Relaxed structures: CaSb

Biaxial strain was applied to CaSb in the (0001) plane. Positive strain is tensile. The atoms and the rest of the lattice relaxed, so that the only stress is the imposed one.

CaSb (P63/mmc), relaxed in SG4 (VASP) (doubtful: the k-mesh, or the interpolation on it, may be too coarse):
{"group": "P6_3/mmc", "cell": {"a": 4.744, "c": 6.476}, "sites": [["Ca", "2c", "1/3", "2/3", 0.25], ["Sb", "2a", 0, 0, 0]]}

CaSb (P63/mmc), relaxed in WC (GPAW) (doubtful: the k-mesh, or the interpolation on it, may be too coarse):
{"group": "P6_3/mmc", "cell": {"a": 4.739, "c": 6.488}, "sites": [["Ca", "2c", "1/3", "2/3", 0.25], ["Sb", "2a", 0, 0, 0]]}

CaSb (P63/mmc), relaxed in LAK (VASP) (doubtful: the k-mesh, or the interpolation on it, may be too coarse):
{"group": "P6_3/mmc", "cell": {"a": 4.857, "c": 6.636}, "sites": [["Ca", "2c", "1/3", "2/3", 0.25], ["Sb", "2a", 0, 0, 0]]}

CaSb (P63/mmc), relaxed in TPSSh (VASP):
{"group": "P6_3/mmc", "cell": {"a": 4.824, "c": 6.497}, "sites": [["Ca", "2c", "1/3", "2/3", 0.25], ["Sb", "2a", 0, 0, 0]]}

CaSb (P63/mmc), relaxed in HSE06 (VASP):
{"group": "P6_3/mmc", "cell": {"a": 4.833, "c": 6.452}, "sites": [["Ca", "2c", "1/3", "2/3", 0.25], ["Sb", "2a", 0, 0, 0]]}

CaSb (P63/mmc), +1.5% biaxial strain in the (0001) plane, relaxed in r2SCAN (our DFT code) (doubtful: the k-mesh, or the interpolation on it, may be too coarse):
{"group": "P6_3/mmc", "cell": {"a": 4.863, "c": 6.532}, "sites": [["Ca", "2c", "1/3", "2/3", 0.25], ["Sb", "2a", 0, 0, 0]]}

CaSb (P63/mmc), +1.5% biaxial strain in the (0001) plane, relaxed in PBEsol (VASP) (doubtful: the k-mesh, or the interpolation on it, may be too coarse):
{"group": "P6_3/mmc", "cell": {"a": 4.813, "c": 6.465}, "sites": [["Ca", "2c", "1/3", "2/3", 0.25], ["Sb", "2a", 0, 0, 0]]}

CaSb (P63/mmc), +1.5% biaxial strain in the (0001) plane, relaxed in SG4 (VASP) (doubtful: the k-mesh, or the interpolation on it, may be too coarse):
{"group": "P6_3/mmc", "cell": {"a": 4.815, "c": 6.449}, "sites": [["Ca", "2c", "1/3", "2/3", 0.25], ["Sb", "2a", 0, 0, 0]]}

CaSb (P63/mmc), +1.5% biaxial strain in the (0001) plane, relaxed in WC (GPAW) (doubtful: the k-mesh, or the interpolation on it, may be too coarse):
{"group": "P6_3/mmc", "cell": {"a": 4.81, "c": 6.46}, "sites": [["Ca", "2c", "1/3", "2/3", 0.25], ["Sb", "2a", 0, 0, 0]]}

CaSb (P63/mmc), +1.5% biaxial strain in the (0001) plane, relaxed in LAK (VASP) (doubtful: the k-mesh, or the interpolation on it, may be too coarse):
{"group": "P6_3/mmc", "cell": {"a": 4.93, "c": 6.587}, "sites": [["Ca", "2c", "1/3", "2/3", 0.25], ["Sb", "2a", 0, 0, 0]]}

CaSb (P63/mmc), +1.5% biaxial strain in the (0001) plane, relaxed in TPSSh (VASP):
{"group": "P6_3/mmc", "cell": {"a": 4.896, "c": 6.452}, "sites": [["Ca", "2c", "1/3", "2/3", 0.25], ["Sb", "2a", 0, 0, 0]]}

CaSb (P63/mmc), +1.5% biaxial strain in the (0001) plane, relaxed in HSE06 (VASP):
{"group": "P6_3/mmc", "cell": {"a": 4.905, "c": 6.41}, "sites": [["Ca", "2c", "1/3", "2/3", 0.25], ["Sb", "2a", 0, 0, 0]]}

CaSb (P63/mmc), +3% biaxial strain in the (0001) plane, relaxed in r2SCAN (our DFT code) (doubtful: the k-mesh, or the interpolation on it, may be too coarse):
{"group": "P6_3/mmc", "cell": {"a": 4.935, "c": 6.424}, "sites": [["Ca", "2c", "1/3", "2/3", 0.25], ["Sb", "2a", 0, 0, 0]]}

CaSb (P63/mmc), +3% biaxial strain in the (0001) plane, relaxed in PBEsol (VASP) (doubtful: the k-mesh, or the interpolation on it, may be too coarse):
{"group": "P6_3/mmc", "cell": {"a": 4.884, "c": 6.426}, "sites": [["Ca", "2c", "1/3", "2/3", 0.25], ["Sb", "2a", 0, 0, 0]]}

CaSb (P63/mmc), +3% biaxial strain in the (0001) plane, relaxed in SG4 (VASP) (doubtful: the k-mesh, or the interpolation on it, may be too coarse):
{"group": "P6_3/mmc", "cell": {"a": 4.886, "c": 6.409}, "sites": [["Ca", "2c", "1/3", "2/3", 0.25], ["Sb", "2a", 0, 0, 0]]}

CaSb (P63/mmc), +3% biaxial strain in the (0001) plane, relaxed in WC (GPAW) (doubtful: the k-mesh, or the interpolation on it, may be too coarse):
{"group": "P6_3/mmc", "cell": {"a": 4.881, "c": 6.411}, "sites": [["Ca", "2c", "1/3", "2/3", 0.25], ["Sb", "2a", 0, 0, 0]]}

CaSb (P63/mmc), +3% biaxial strain in the (0001) plane, relaxed in LAK (VASP) (doubtful: the k-mesh, or the interpolation on it, may be too coarse):
{"group": "P6_3/mmc", "cell": {"a": 5.003, "c": 6.481}, "sites": [["Ca", "2c", "1/3", "2/3", 0.25], ["Sb", "2a", 0, 0, 0]]}

CaSb (P63/mmc), +3% biaxial strain in the (0001) plane, relaxed in TPSSh (VASP):
{"group": "P6_3/mmc", "cell": {"a": 4.968, "c": 6.399}, "sites": [["Ca", "2c", "1/3", "2/3", 0.25], ["Sb", "2a", 0, 0, 0]]}

CaSb (P63/mmc), +3% biaxial strain in the (0001) plane, relaxed in HSE06 (VASP):
{"group": "P6_3/mmc", "cell": {"a": 4.978, "c": 6.366}, "sites": [["Ca", "2c", "1/3", "2/3", 0.25], ["Sb", "2a", 0, 0, 0]]}

CaSb (P63/mmc), +4.5% biaxial strain in the (0001) plane, relaxed in r2SCAN (our DFT code) (doubtful: the k-mesh, or the interpolation on it, may be too coarse):
{"group": "P6_3/mmc", "cell": {"a": 5.007, "c": 6.368}, "sites": [["Ca", "2c", "1/3", "2/3", 0.25], ["Sb", "2a", 0, 0, 0]]}

CaSb (P63/mmc), +4.5% biaxial strain in the (0001) plane, relaxed in PBEsol (VASP) (doubtful: the k-mesh, or the interpolation on it, may be too coarse):
{"group": "P6_3/mmc", "cell": {"a": 4.955, "c": 6.336}, "sites": [["Ca", "2c", "1/3", "2/3", 0.25], ["Sb", "2a", 0, 0, 0]]}

CaSb (P63/mmc), +4.5% biaxial strain in the (0001) plane, relaxed in SG4 (VASP) (doubtful: the k-mesh, or the interpolation on it, may be too coarse):
{"group": "P6_3/mmc", "cell": {"a": 4.957, "c": 6.322}, "sites": [["Ca", "2c", "1/3", "2/3", 0.25], ["Sb", "2a", 0, 0, 0]]}

CaSb (P63/mmc), +4.5% biaxial strain in the (0001) plane, relaxed in WC (GPAW) (doubtful: the k-mesh, or the interpolation on it, may be too coarse):
{"group": "P6_3/mmc", "cell": {"a": 4.952, "c": 6.329}, "sites": [["Ca", "2c", "1/3", "2/3", 0.25], ["Sb", "2a", 0, 0, 0]]}

CaSb (P63/mmc), +4.5% biaxial strain in the (0001) plane, relaxed in LAK (VASP) (doubtful: the k-mesh, or the interpolation on it, may be too coarse):
{"group": "P6_3/mmc", "cell": {"a": 5.076, "c": 6.441}, "sites": [["Ca", "2c", "1/3", "2/3", 0.25], ["Sb", "2a", 0, 0, 0]]}

CaSb (P63/mmc), +4.5% biaxial strain in the (0001) plane, relaxed in TPSSh (VASP):
{"group": "P6_3/mmc", "cell": {"a": 5.04, "c": 6.373}, "sites": [["Ca", "2c", "1/3", "2/3", 0.25], ["Sb", "2a", 0, 0, 0]]}

CaSb (P63/mmc), +4.5% biaxial strain in the (0001) plane, relaxed in HSE06 (VASP):
{"group": "P6_3/mmc", "cell": {"a": 5.05, "c": 6.334}, "sites": [["Ca", "2c", "1/3", "2/3", 0.25], ["Sb", "2a", 0, 0, 0]]}

CaSb (P63/mmc), +4.5% biaxial strain in the (0001) plane, other dimensions held, relaxed in r2SCAN (our DFT code) (doubtful: the k-mesh, or the interpolation on it, may be too coarse):
{"group": "P6_3/mmc", "cell": {"a": 5.007, "c": 6.565}, "sites": [["Ca", "2c", "1/3", "2/3", 0.25], ["Sb", "2a", 0, 0, 0]]}

CaSb (P63/mmc), +4.5% biaxial strain in the (0001) plane, other dimensions held, relaxed in PBEsol (VASP) (doubtful: the k-mesh, or the interpolation on it, may be too coarse):
{"group": "P6_3/mmc", "cell": {"a": 4.955, "c": 6.492}, "sites": [["Ca", "2c", "1/3", "2/3", 0.25], ["Sb", "2a", 0, 0, 0]]}

CaSb (P63/mmc), +4.5% biaxial strain in the (0001) plane, other dimensions held, relaxed in SG4 (VASP) (doubtful: the k-mesh, or the interpolation on it, may be too coarse):
{"group": "P6_3/mmc", "cell": {"a": 4.957, "c": 6.475}, "sites": [["Ca", "2c", "1/3", "2/3", 0.25], ["Sb", "2a", 0, 0, 0]]}

CaSb (P63/mmc), +4.5% biaxial strain in the (0001) plane, other dimensions held, relaxed in WC (GPAW) (doubtful: the k-mesh, or the interpolation on it, may be too coarse):
{"group": "P6_3/mmc", "cell": {"a": 4.952, "c": 6.488}, "sites": [["Ca", "2c", "1/3", "2/3", 0.25], ["Sb", "2a", 0, 0, 0]]}

CaSb (P63/mmc), +4.5% biaxial strain in the (0001) plane, other dimensions held, relaxed in LAK (VASP) (doubtful: the k-mesh, or the interpolation on it, may be too coarse):
{"group": "P6_3/mmc", "cell": {"a": 5.076, "c": 6.636}, "sites": [["Ca", "2c", "1/3", "2/3", 0.25], ["Sb", "2a", 0, 0, 0]]}

CaSb (P63/mmc), +4.5% biaxial strain in the (0001) plane, other dimensions held, relaxed in TPSSh (VASP):
{"group": "P6_3/mmc", "cell": {"a": 5.04, "c": 6.498}, "sites": [["Ca", "2c", "1/3", "2/3", 0.25], ["Sb", "2a", 0, 0, 0]]}

CaSb (P63/mmc), +4.5% biaxial strain in the (0001) plane, other dimensions held, relaxed in HSE06 (VASP):
{"group": "P6_3/mmc", "cell": {"a": 5.05, "c": 6.452}, "sites": [["Ca", "2c", "1/3", "2/3", 0.25], ["Sb", "2a", 0, 0, 0]]}
